Relaxed crystal structures

K2NiVCl6 (P21/c), relaxed in r2SCAN:
{"group": "P2_1/n", "cell": {"a": 6.803, "b": 6.874, "c": 9.734, "beta": 90.05}, "sites": [["K", "4e", 0.9869, 0.0486, 0.2505], ["Ni", "2b", 0.5, 0, 0], ["V", "2c", 0, 0.5, 0], ["Cl", "4e", 0.0615, 0.4995, 0.2526], ["Cl", "4e", 0.706, 0.2882, 0.0303], ["Cl", "4e", 0.211, 0.2066, 0.9699]]}

ScVNiAl (F-43m), relaxed in r2SCAN:
{"group": "F-43m", "cell": {"a": 6.22}, "sites": [["Al", "4a", 0, 0, 0], ["Sc", "4b", 0.5, 0.5, 0.5], ["Ni", "4c", 0.25, 0.25, 0.25], ["V", "4d", 0.75, 0.75, 0.75]]}

TiVNiZn (F-43m), relaxed in r2SCAN:
{"group": "F-43m", "cell": {"a": 5.998}, "sites": [["Zn", "4a", 0, 0, 0], ["Ti", "4b", 0.5, 0.5, 0.5], ["Ni", "4c", 0.25, 0.25, 0.25], ["V", "4d", 0.75, 0.75, 0.75]]}

TiVNiBe (F-43m), relaxed in r2SCAN:
{"group": "F-43m", "cell": {"a": 5.82}, "sites": [["Be", "4a", 0, 0, 0], ["Ti", "4b", 0.5, 0.5, 0.5], ["Ni", "4c", 0.25, 0.25, 0.25], ["V", "4d", 0.75, 0.75, 0.75]]}
